Relaxed structures from a DFT study of Cu at the coincidence interface of Mo(110) with N-terminated TiN(111)

They can include metastable forms and reference structures, such as a clean host or a free molecule. Learned potentials proposed many of the starting structures, and made any amorphous part.

A slab (CuMo82N52Ti39), relaxed in r2SCAN with the first 40 atoms held:
174
Lattice="7.2762 2.5725 0 -1.819 12.8626 0 0 0 32.88" pbc="T T F"
Ti 1.447 0.794 12.41
Ti 2.827 3.326 12.444
Ti 5.783 3.336 12.438
Ti 1.125 11.125 12.406
Ti 4.052 11.103 12.439
Ti 2.544 13.684 12.387
Ti 5.472 13.695 12.376
Ti -0.108 3.313 12.483
Ti 4.223 5.902 12.506
Ti -0.28 8.522 12.495
Ti 5.615 8.504 12.55
Ti 1.272 5.947 12.568
Ti 2.655 8.497 12.605
N 1.364 2.379 13.618
N 4.292 2.438 13.577
N 1.12 12.862 13.637
N 5.439 15.36 13.578
N 2.763 4.922 13.72
N 5.657 4.893 13.733
N -0.326 10.363 13.742
N 4.077 12.933 13.737
N -0.099 4.889 13.768
N 4.308 7.502 13.803
N 2.532 10.395 13.789
N 5.403 10.395 13.829
N 1.118 7.726 13.937
Mo 1.327 3.854 15.044
Mo 4.039 3.883 15.068
Mo 5.771 6.43 15.09
Mo 2.882 6.502 15.072
Mo 1.113 11.383 15.127
Mo 5.624 13.909 15.115
Mo 2.06 1.147 15.241
Mo 6.667 3.719 15.226
Mo -0.511 8.806 15.199
Mo 3.935 11.397 15.161
Mo 2.918 13.994 15.183
Mo 0.17 6.25 15.302
Mo 4.79 8.903 15.285
Mo 2.164 9.014 15.379
N 1.362 2.516 6.519
N 4.303 2.508 6.507
N 5.698 5.094 6.538
N -0.303 10.194 6.533
N 1.09 12.778 6.503
N 4.032 12.771 6.515
N 5.425 15.36 6.5
N -0.177 5.085 6.577
N 2.76 5.092 6.558
N 1.23 7.635 6.587
N 4.164 7.645 6.587
N 2.635 10.193 6.555
N 5.572 10.198 6.574
Ti -0.105 1.63 7.283
Ti 2.833 1.625 7.273
Ti 1.299 4.21 7.331
Ti 4.235 4.208 7.304
Ti -0.384 11.911 7.28
Ti 2.556 11.912 7.297
Ti 5.498 11.915 7.321
Ti 3.952 14.485 7.273
Ti -0.235 6.782 7.385
Ti 2.702 6.784 7.379
Ti 5.639 6.787 7.36
Ti 1.163 9.346 7.35
Ti 4.104 9.35 7.372
N 1.432 0.797 8.808
N 2.819 3.378 8.849
N 5.766 3.376 8.822
N 1.159 11.056 8.845
N 2.554 13.647 8.806
N 5.497 13.634 8.821
N -0.118 3.372 8.877
N 1.287 5.933 8.917
N 4.218 5.938 8.901
N -0.245 8.486 8.899
N 2.691 8.491 8.92
N 5.625 8.498 8.921
N 4.092 11.053 8.873
Ti 1.373 2.465 9.946
Ti 5.439 15.34 9.95
Ti 4.321 2.474 9.951
Ti 5.705 5.049 9.968
Ti 2.761 5.056 10.002
Ti -0.304 10.2 9.985
Ti 2.643 10.196 10.017
Ti 1.105 12.767 9.954
Ti 4.034 12.774 9.964
Ti -0.167 5.067 10.06
Ti 1.249 7.635 10.095
Ti 4.177 7.643 10.089
Ti 5.59 10.204 10.05
N -0.066 1.633 11.197
N 2.874 1.641 11.174
N 4.272 4.203 11.226
N -0.345 11.935 11.176
N 2.589 11.936 11.207
N 5.526 11.936 11.243
N 3.993 14.505 11.169
N 1.329 4.203 11.272
N -0.211 6.778 11.333
N 2.729 6.773 11.337
N 5.67 6.769 11.3
N 1.194 9.359 11.295
N 4.12 9.354 11.329
Mo 2.985 2.507 17.341
Mo 5.732 2.493 17.34
Mo 0.266 2.514 17.374
Mo 2.102 5.073 17.389
Mo 4.812 5.091 17.385
Mo -0.624 12.758 17.375
Mo 2.093 12.761 17.409
Mo 4.818 12.759 17.419
Mo -0.645 5.048 17.469
Mo 1.179 7.625 17.497
Mo 3.914 7.615 17.481
Mo 0.257 10.209 17.456
Mo 3.002 10.226 17.514
Mo 5.72 10.213 17.486
Mo 2.082 1.209 19.625
Mo 1.203 3.768 19.637
Mo 3.925 3.769 19.625
Mo 6.648 3.769 19.635
Mo -1.58 11.503 19.643
Mo 2.982 14.073 19.63
Mo 0.28 6.34 19.68
Mo 3.012 6.336 19.669
Mo 5.751 6.331 19.658
Mo -0.654 8.918 19.672
Mo 2.086 8.92 19.691
Mo 4.815 8.918 19.706
Mo 1.147 11.499 19.657
Mo 3.888 11.506 19.672
Mo 0.274 2.474 21.887
Mo 3.007 2.491 21.87
Mo 5.733 2.501 21.88
Mo 2.103 5.049 21.88
Mo -0.624 5.051 21.889
Mo 4.828 5.054 21.875
Mo 1.179 7.633 21.881
Mo 3.917 7.626 21.884
Mo 0.251 10.217 21.863
Mo 2.969 10.233 21.911
Mo 5.722 10.209 21.882
Mo -0.621 12.772 21.897
Mo 2.094 12.811 21.857
Mo 4.81 12.793 21.867
Cu 1.182 11.467 24.05
Mo 2.109 1.194 24.105
Mo 1.189 3.764 24.123
Mo 3.946 3.755 24.133
Mo 6.638 3.759 24.131
Mo 2.999 6.34 24.112
Mo 5.734 6.345 24.13
Mo 0.264 6.361 24.131
Mo 2.101 8.911 24.118
Mo 4.823 8.924 24.117
Mo -0.62 8.959 24.098
Mo -1.571 11.522 24.119
Mo 3.912 11.508 24.119
Mo 2.977 14.037 24.111
Mo 2.923 10.265 26.142
Mo -0.496 12.736 26.122
Mo 0.348 2.519 26.193
Mo 3.015 2.481 26.212
Mo -0.61 5.078 26.24
Mo 2.129 5.082 26.235
Mo 4.799 5.139 26.218
Mo 1.155 7.646 26.23
Mo 3.952 7.626 26.246
Mo 0.203 10.167 26.244
Mo 5.693 10.239 26.248
Mo 4.831 12.73 26.213
Mo 2.082 12.832 26.235

A slab (CuMo83N52Ti39), relaxed in r2SCAN with the first 40 atoms held:
175
Lattice="7.2762 2.5725 0 -1.819 12.8626 0 0 0 32.88" pbc="T T F"
Ti 1.447 0.794 12.41
Ti 2.827 3.326 12.444
Ti 5.783 3.336 12.438
Ti 1.125 11.125 12.406
Ti 4.052 11.103 12.439
Ti 2.544 13.684 12.387
Ti 5.472 13.695 12.376
Ti -0.108 3.313 12.483
Ti 4.223 5.902 12.506
Ti -0.28 8.522 12.495
Ti 5.615 8.504 12.55
Ti 1.272 5.947 12.568
Ti 2.655 8.497 12.605
N 1.364 2.379 13.618
N 4.292 2.438 13.577
N 1.12 12.862 13.637
N 5.439 15.36 13.578
N 2.763 4.922 13.72
N 5.657 4.893 13.733
N -0.326 10.363 13.742
N 4.077 12.933 13.737
N -0.099 4.889 13.768
N 4.308 7.502 13.803
N 2.532 10.395 13.789
N 5.403 10.395 13.829
N 1.118 7.726 13.937
Mo 1.327 3.854 15.044
Mo 4.039 3.883 15.068
Mo 5.771 6.43 15.09
Mo 2.882 6.502 15.072
Mo 1.113 11.383 15.127
Mo 5.624 13.909 15.115
Mo 2.06 1.147 15.241
Mo 6.667 3.719 15.226
Mo -0.511 8.806 15.199
Mo 3.935 11.397 15.161
Mo 2.918 13.994 15.183
Mo 0.17 6.25 15.302
Mo 4.79 8.903 15.285
Mo 2.164 9.014 15.379
Cu 1.16 11.034 5.496
N 1.371 2.509 6.515
N 4.307 2.499 6.503
N 5.701 5.091 6.538
N -0.293 10.194 6.492
N 2.629 10.204 6.508
N 1.106 12.755 6.458
N 4.039 12.768 6.533
N 5.438 15.355 6.513
N -0.173 5.082 6.575
N 2.764 5.09 6.556
N 1.231 7.64 6.598
N 4.164 7.649 6.583
N 5.573 10.201 6.57
Ti -0.105 1.641 7.299
Ti 2.836 1.617 7.269
Ti 1.304 4.207 7.338
Ti 4.236 4.204 7.313
Ti 5.516 11.909 7.337
Ti 3.95 14.494 7.299
Ti -0.239 6.767 7.398
Ti 2.712 6.774 7.391
Ti 5.64 6.784 7.367
Ti 1.173 9.298 7.425
Ti 4.104 9.348 7.367
Ti -0.415 11.934 7.354
Ti 2.606 11.932 7.389
N 1.44 0.787 8.793
N 2.821 3.373 8.837
N 5.767 3.37 8.813
N 2.556 13.642 8.796
N 5.506 13.635 8.816
N -0.117 3.365 8.863
N 1.286 5.932 8.908
N 4.215 5.938 8.889
N -0.247 8.492 8.885
N 2.686 8.501 8.902
N 5.623 8.501 8.906
N 1.162 11.056 8.852
N 4.089 11.059 8.858
Ti 1.373 2.464 9.954
Ti 4.32 2.479 9.959
Ti 2.758 5.054 10.008
Ti 5.702 5.051 9.978
Ti -0.299 10.205 10.008
Ti 2.643 10.198 10.037
Ti 1.109 12.772 9.976
Ti 4.044 12.78 9.985
Ti 5.439 15.347 9.966
Ti -0.169 5.065 10.063
Ti 1.246 7.63 10.106
Ti 4.174 7.644 10.092
Ti 5.589 10.205 10.058
N -0.067 1.635 11.197
N 2.874 1.642 11.176
N 4.271 4.204 11.226
N -0.345 11.936 11.183
N 2.592 11.937 11.213
N 5.528 11.934 11.247
N 3.993 14.507 11.173
N 1.327 4.202 11.27
N -0.213 6.777 11.333
N 2.729 6.772 11.336
N 5.668 6.77 11.297
N 1.196 9.358 11.299
N 4.12 9.353 11.33
Mo 2.983 2.507 17.338
Mo 5.73 2.49 17.34
Mo 0.26 2.512 17.375
Mo 2.101 5.075 17.388
Mo 4.809 5.092 17.383
Mo -0.622 12.756 17.373
Mo 2.096 12.764 17.407
Mo 4.817 12.763 17.417
Mo -0.643 5.049 17.469
Mo 1.178 7.624 17.494
Mo 3.91 7.62 17.484
Mo 0.256 10.208 17.453
Mo 3.001 10.229 17.519
Mo 5.721 10.216 17.492
Mo 2.087 1.209 19.626
Mo 1.204 3.773 19.638
Mo 3.926 3.777 19.625
Mo 6.645 3.779 19.618
Mo 2.98 14.072 19.646
Mo 0.278 6.339 19.682
Mo 3.012 6.343 19.664
Mo 5.743 6.338 19.655
Mo -0.656 8.918 19.677
Mo 2.082 8.923 19.694
Mo 4.82 8.913 19.697
Mo -1.576 11.504 19.652
Mo 1.148 11.501 19.662
Mo 3.886 11.504 19.678
Mo 0.265 2.487 21.861
Mo 2.987 2.491 21.877
Mo 5.714 2.485 21.882
Mo 2.097 5.049 21.887
Mo -0.633 5.058 21.89
Mo 4.818 5.058 21.865
Mo 1.186 7.632 21.895
Mo 3.914 7.631 21.897
Mo 0.271 10.222 21.883
Mo 2.999 10.211 21.888
Mo 5.728 10.22 21.902
Mo -0.648 12.791 21.865
Mo 2.09 12.807 21.882
Mo 4.82 12.794 21.886
Mo 2.11 1.191 24.102
Mo 1.198 3.781 24.11
Mo 3.943 3.766 24.126
Mo 6.646 3.794 24.051
Mo 0.274 6.349 24.139
Mo 3.009 6.349 24.139
Mo 5.75 6.349 24.149
Mo -0.656 8.92 24.116
Mo 4.814 8.919 24.144
Mo -1.572 11.528 24.121
Mo 1.164 11.489 24.061
Mo 3.871 11.515 24.133
Mo 2.998 14.073 24.146
Mo 2.071 8.924 24.155
Mo 0.362 2.437 26.23
Mo 3.072 2.576 26.187
Mo 2.119 5.067 26.234
Mo 4.883 5.056 26.211
Mo 2.934 10.221 26.214
Mo 5.7 10.204 26.235
Mo 0.173 10.258 26.236
Mo 4.748 12.686 26.201
Mo -0.627 5.053 26.259
Mo 1.176 7.646 26.258
Mo 3.914 7.635 26.257
Mo 0.6 12.758 26.401
Mo 5.366 15.38 26.406
